Relaxed structures: Ti2Pd9Ge

In Ti2Pd9Ge, one Pd atom in 36 (site 3 of 4) was replaced by Li, Zn or Au. All runs used one cell of 48 atoms, in which the atoms and the lattice relaxed.

Ti2Pd9Ge (P4/mmm), relaxed in HISS:
{"group": "P4/mmm", "cell": {"a": 3.879, "c": 11.643}, "sites": [["Ge", "1a", 0, 0, 0], ["Pd", "1c", 0.5, 0.5, 0], ["Pd", "2e", 0, 0.5, 0.5], ["Pd", "2h", 0.5, 0.5, 0.3341], ["Pd", "4i", 0, 0.5, 0.1696], ["Ti", "2g", 0, 0, 0.3322]]}

Ti2Pd9Ge (P4/mmm), relaxed in HSE06:
{"group": "P4/mmm", "cell": {"a": 3.885, "c": 11.673}, "sites": [["Ge", "1a", 0, 0, 0], ["Pd", "1c", 0.5, 0.5, 0], ["Pd", "2e", 0, 0.5, 0.5], ["Pd", "2h", 0.5, 0.5, 0.3341], ["Pd", "4i", 0, 0.5, 0.1698], ["Ti", "2g", 0, 0, 0.3326]]}

Li substituting for Pd (site 3 of 4) in Ti2Pd9Ge (P4/mmm), 1 in 36, relaxed in r2SCAN:
{"group": "I4mm", "cell": {"a": 7.803, "c": 23.216}, "sites": [["Ge", "8c", 0.2494, 0.2494, 0.2496], ["Li", "2a", 0, 0, 0.4181], ["Pd", "2a", 0, 0, 0.0833], ["Pd", "2a", 0, 0, 0.2516], ["Pd", "2a", 0, 0, 0.5813], ["Pd", "2a", 0, 0, 0.7499], ["Pd", "2a", 0, 0, 0.9169], ["Pd", "4b", 0, 0.5, 0.0826], ["Pd", "4b", 0, 0.5, 0.2506], ["Pd", "4b", 0, 0.5, 0.417], ["Pd", "8d", 0, 0.2459, 0.3382], ["Pd", "8d", 0, 0.2482, 0.4973], ["Pd", "8d", 0, 0.2497, 0.6648], ["Pd", "8d", 0, 0.2502, 0.1654], ["Pd", "8d", 0, 0.2503, 0.0002], ["Pd", "8d", 0, 0.2512, 0.8344], ["Ti", "8c", 0.2444, 0.2444, 0.9164], ["Ti", "8c", 0.2494, 0.2494, 0.5834]]}

Li substituting for Pd (site 3 of 4) in Ti2Pd9Ge (P4/mmm), 1 in 36, relaxed in PBEsol:
{"group": "I4mm", "cell": {"a": 7.747, "c": 23.073}, "sites": [["Ge", "8c", 0.2494, 0.2494, 0.2497], ["Li", "2a", 0, 0, 0.4179], ["Pd", "2a", 0, 0, 0.0833], ["Pd", "2a", 0, 0, 0.2515], ["Pd", "2a", 0, 0, 0.5815], ["Pd", "2a", 0, 0, 0.7499], ["Pd", "2a", 0, 0, 0.9168], ["Pd", "4b", 0, 0.5, 0.0827], ["Pd", "4b", 0, 0.5, 0.2505], ["Pd", "4b", 0, 0.5, 0.4169], ["Pd", "8d", 0, 0.2463, 0.3378], ["Pd", "8d", 0, 0.2484, 0.4975], ["Pd", "8d", 0, 0.2497, 0.6649], ["Pd", "8d", 0, 0.2501, 0.1655], ["Pd", "8d", 0, 0.2503, 0.0001], ["Pd", "8d", 0, 0.2511, 0.8343], ["Ti", "8c", 0.2448, 0.2448, 0.9165], ["Ti", "8c", 0.2495, 0.2495, 0.5833]]}

Li substituting for Pd (site 3 of 4) in Ti2Pd9Ge (P4/mmm), 1 in 36, relaxed in HISS:
{"group": "I4mm", "cell": {"a": 7.784, "c": 23.078}, "sites": [["Ge", "8c", 0.2489, 0.2489, 0.2496], ["Li", "2a", 0, 0, 0.4184], ["Pd", "2a", 0, 0, 0.0832], ["Pd", "2a", 0, 0, 0.2516], ["Pd", "2a", 0, 0, 0.5813], ["Pd", "2a", 0, 0, 0.7499], ["Pd", "2a", 0, 0, 0.9169], ["Pd", "4b", 0, 0.5, 0.0824], ["Pd", "4b", 0, 0.5, 0.2508], ["Pd", "4b", 0, 0.5, 0.417], ["Pd", "8d", 0, 0.2456, 0.3386], ["Pd", "8d", 0, 0.248, 0.4969], ["Pd", "8d", 0, 0.2497, 0.6648], ["Pd", "8d", 0, 0.2503, 0.1654], ["Pd", "8d", 0, 0.2503, 0.0001], ["Pd", "8d", 0, 0.2512, 0.8344], ["Ti", "8c", 0.2432, 0.2432, 0.9162], ["Ti", "8c", 0.2492, 0.2492, 0.5836]]}

Li substituting for Pd (site 3 of 4) in Ti2Pd9Ge (P4/mmm), 1 in 36, relaxed in HSE06:
{"group": "I4mm", "cell": {"a": 7.792, "c": 23.156}, "sites": [["Ge", "8c", 0.2491, 0.2491, 0.2496], ["Li", "2a", 0, 0, 0.4183], ["Pd", "2a", 0, 0, 0.0832], ["Pd", "2a", 0, 0, 0.2516], ["Pd", "2a", 0, 0, 0.5813], ["Pd", "2a", 0, 0, 0.7499], ["Pd", "2a", 0, 0, 0.9169], ["Pd", "4b", 0, 0.5, 0.0824], ["Pd", "4b", 0, 0.5, 0.2507], ["Pd", "4b", 0, 0.5, 0.417], ["Pd", "8d", 0, 0.2458, 0.3386], ["Pd", "8d", 0, 0.248, 0.4971], ["Pd", "8d", 0, 0.2497, 0.6647], ["Pd", "8d", 0, 0.2502, 0.1653], ["Pd", "8d", 0, 0.2503, 0.0001], ["Pd", "8d", 0, 0.2512, 0.8345], ["Ti", "8c", 0.2437, 0.2437, 0.9163], ["Ti", "8c", 0.2493, 0.2493, 0.5835]]}

Zn substituting for Pd (site 3 of 4) in Ti2Pd9Ge (P4/mmm), 1 in 36, relaxed in r2SCAN:
{"group": "I4mm", "cell": {"a": 7.813, "c": 23.197}, "sites": [["Ge", "8c", 0.2492, 0.2492, 0.2494], ["Pd", "2a", 0, 0, 0.0832], ["Pd", "2a", 0, 0, 0.2512], ["Pd", "2a", 0, 0, 0.5818], ["Pd", "2a", 0, 0, 0.7498], ["Pd", "2a", 0, 0, 0.9169], ["Pd", "4b", 0, 0.5, 0.0821], ["Pd", "4b", 0, 0.5, 0.2509], ["Pd", "4b", 0, 0.5, 0.417], ["Pd", "8d", 0, 0.2467, 0.3381], ["Pd", "8d", 0, 0.2483, 0.4974], ["Pd", "8d", 0, 0.25, 0.6648], ["Pd", "8d", 0, 0.2502, 0.0001], ["Pd", "8d", 0, 0.2504, 0.1652], ["Pd", "8d", 0, 0.251, 0.8344], ["Ti", "8c", 0.243, 0.243, 0.9164], ["Ti", "8c", 0.2496, 0.2496, 0.5841], ["Zn", "2a", 0, 0, 0.4179]]}

Zn substituting for Pd (site 3 of 4) in Ti2Pd9Ge (P4/mmm), 1 in 36, relaxed in PBEsol:
{"group": "I4mm", "cell": {"a": 7.759, "c": 23.047}, "sites": [["Ge", "8c", 0.2493, 0.2493, 0.2494], ["Pd", "2a", 0, 0, 0.0833], ["Pd", "2a", 0, 0, 0.2512], ["Pd", "2a", 0, 0, 0.5819], ["Pd", "2a", 0, 0, 0.7499], ["Pd", "2a", 0, 0, 0.9169], ["Pd", "4b", 0, 0.5, 0.0823], ["Pd", "4b", 0, 0.5, 0.2509], ["Pd", "4b", 0, 0.5, 0.417], ["Pd", "8d", 0, 0.2471, 0.3377], ["Pd", "8d", 0, 0.2486, 0.4976], ["Pd", "8d", 0, 0.2501, 0.6649], ["Pd", "8d", 0, 0.2502, 0.0001], ["Pd", "8d", 0, 0.2504, 0.1654], ["Pd", "8d", 0, 0.2509, 0.8343], ["Ti", "8c", 0.2433, 0.2433, 0.9164], ["Ti", "8c", 0.2497, 0.2497, 0.5839], ["Zn", "2a", 0, 0, 0.4178]]}

Zn substituting for Pd (site 3 of 4) in Ti2Pd9Ge (P4/mmm), 1 in 36, relaxed in HISS:
{"group": "I4mm", "cell": {"a": 7.795, "c": 23.06}, "sites": [["Ge", "8c", 0.249, 0.249, 0.2493], ["Pd", "2a", 0, 0, 0.0831], ["Pd", "2a", 0, 0, 0.2512], ["Pd", "2a", 0, 0, 0.5816], ["Pd", "2a", 0, 0, 0.7499], ["Pd", "2a", 0, 0, 0.9169], ["Pd", "4b", 0, 0.5, 0.0819], ["Pd", "4b", 0, 0.5, 0.251], ["Pd", "4b", 0, 0.5, 0.417], ["Pd", "8d", 0, 0.2465, 0.3384], ["Pd", "8d", 0, 0.2482, 0.4971], ["Pd", "8d", 0, 0.25, 0.6648], ["Pd", "8d", 0, 0.2502, 0], ["Pd", "8d", 0, 0.2505, 0.1652], ["Pd", "8d", 0, 0.251, 0.8344], ["Ti", "8c", 0.2415, 0.2415, 0.9162], ["Ti", "8c", 0.2495, 0.2495, 0.5845], ["Zn", "2a", 0, 0, 0.418]]}

Zn substituting for Pd (site 3 of 4) in Ti2Pd9Ge (P4/mmm), 1 in 36, relaxed in HSE06:
{"group": "I4mm", "cell": {"a": 7.806, "c": 23.129}, "sites": [["Ge", "8c", 0.2491, 0.2491, 0.2493], ["Pd", "2a", 0, 0, 0.0831], ["Pd", "2a", 0, 0, 0.2512], ["Pd", "2a", 0, 0, 0.5817], ["Pd", "2a", 0, 0, 0.7499], ["Pd", "2a", 0, 0, 0.917], ["Pd", "4b", 0, 0.5, 0.082], ["Pd", "4b", 0, 0.5, 0.251], ["Pd", "4b", 0, 0.5, 0.4171], ["Pd", "8d", 0, 0.2467, 0.3383], ["Pd", "8d", 0, 0.2484, 0.4973], ["Pd", "8d", 0, 0.25, 0.6647], ["Pd", "8d", 0, 0.2502, 0.0001], ["Pd", "8d", 0, 0.2504, 0.1651], ["Pd", "8d", 0, 0.251, 0.8345], ["Ti", "8c", 0.2417, 0.2417, 0.9163], ["Ti", "8c", 0.2495, 0.2495, 0.5843], ["Zn", "2a", 0, 0, 0.418]]}

Au substituting for Pd (site 3 of 4) in Ti2Pd9Ge (P4/mmm), 1 in 36, relaxed in r2SCAN:
{"group": "I4mm", "cell": {"a": 7.801, "c": 23.375}, "sites": [["Au", "2a", 0, 0, 0.4172], ["Ge", "8c", 0.2496, 0.2496, 0.2494], ["Pd", "2a", 0, 0, 0.0831], ["Pd", "2a", 0, 0, 0.25], ["Pd", "2a", 0, 0, 0.583], ["Pd", "2a", 0, 0, 0.7499], ["Pd", "2a", 0, 0, 0.9172], ["Pd", "4b", 0, 0.5, 0.0829], ["Pd", "4b", 0, 0.5, 0.2501], ["Pd", "4b", 0, 0.5, 0.4171], ["Pd", "8d", 0, 0.2499, 0], ["Pd", "8d", 0, 0.2499, 0.8349], ["Pd", "8d", 0, 0.2501, 0.6651], ["Pd", "8d", 0, 0.2501, 0.1652], ["Pd", "8d", 0, 0.2511, 0.3347], ["Pd", "8d", 0, 0.2511, 0.5003], ["Ti", "8c", 0.2452, 0.2452, 0.9164], ["Ti", "8c", 0.2497, 0.2497, 0.584]]}

Au substituting for Pd (site 3 of 4) in Ti2Pd9Ge (P4/mmm), 1 in 36, relaxed in PBEsol:
{"group": "I4mm", "cell": {"a": 7.748, "c": 23.216}, "sites": [["Au", "2a", 0, 0, 0.4171], ["Ge", "8c", 0.2497, 0.2497, 0.2493], ["Pd", "2a", 0, 0, 0.0832], ["Pd", "2a", 0, 0, 0.2501], ["Pd", "2a", 0, 0, 0.5831], ["Pd", "2a", 0, 0, 0.75], ["Pd", "2a", 0, 0, 0.9171], ["Pd", "4b", 0, 0.5, 0.083], ["Pd", "4b", 0, 0.5, 0.2501], ["Pd", "4b", 0, 0.5, 0.417], ["Pd", "8d", 0, 0.2499, 0.0001], ["Pd", "8d", 0, 0.2499, 0.8347], ["Pd", "8d", 0, 0.2501, 0.6652], ["Pd", "8d", 0, 0.2501, 0.1653], ["Pd", "8d", 0, 0.2511, 0.3346], ["Pd", "8d", 0, 0.2512, 0.5003], ["Ti", "8c", 0.2454, 0.2454, 0.9164], ["Ti", "8c", 0.2498, 0.2498, 0.5839]]}

Au substituting for Pd (site 3 of 4) in Ti2Pd9Ge (P4/mmm), 1 in 36, relaxed in HISS:
{"group": "I4mm", "cell": {"a": 7.775, "c": 23.268}, "sites": [["Au", "2a", 0, 0, 0.4173], ["Ge", "8c", 0.2494, 0.2494, 0.2491], ["Pd", "2a", 0, 0, 0.0831], ["Pd", "2a", 0, 0, 0.2501], ["Pd", "2a", 0, 0, 0.583], ["Pd", "2a", 0, 0, 0.75], ["Pd", "2a", 0, 0, 0.9173], ["Pd", "4b", 0, 0.5, 0.0828], ["Pd", "4b", 0, 0.5, 0.2502], ["Pd", "4b", 0, 0.5, 0.4172], ["Pd", "8d", 0, 0.2499, 0], ["Pd", "8d", 0, 0.2499, 0.835], ["Pd", "8d", 0, 0.2501, 0.6651], ["Pd", "8d", 0, 0.2501, 0.1652], ["Pd", "8d", 0, 0.2509, 0.3348], ["Pd", "8d", 0, 0.2509, 0.5003], ["Ti", "8c", 0.2445, 0.2445, 0.9161], ["Ti", "8c", 0.2496, 0.2496, 0.5842]]}

Au substituting for Pd (site 3 of 4) in Ti2Pd9Ge (P4/mmm), 1 in 36, relaxed in HSE06:
{"group": "I4mm", "cell": {"a": 7.788, "c": 23.327}, "sites": [["Au", "2a", 0, 0, 0.4173], ["Ge", "8c", 0.2495, 0.2495, 0.2492], ["Pd", "2a", 0, 0, 0.0831], ["Pd", "2a", 0, 0, 0.2501], ["Pd", "2a", 0, 0, 0.583], ["Pd", "2a", 0, 0, 0.75], ["Pd", "2a", 0, 0, 0.9173], ["Pd", "4b", 0, 0.5, 0.0828], ["Pd", "4b", 0, 0.5, 0.2502], ["Pd", "4b", 0, 0.5, 0.4172], ["Pd", "8d", 0, 0.2499, 0], ["Pd", "8d", 0, 0.2499, 0.835], ["Pd", "8d", 0, 0.2501, 0.665], ["Pd", "8d", 0, 0.2501, 0.1651], ["Pd", "8d", 0, 0.251, 0.3349], ["Pd", "8d", 0, 0.251, 0.5003], ["Ti", "8c", 0.2446, 0.2446, 0.9162], ["Ti", "8c", 0.2496, 0.2496, 0.5841]]}
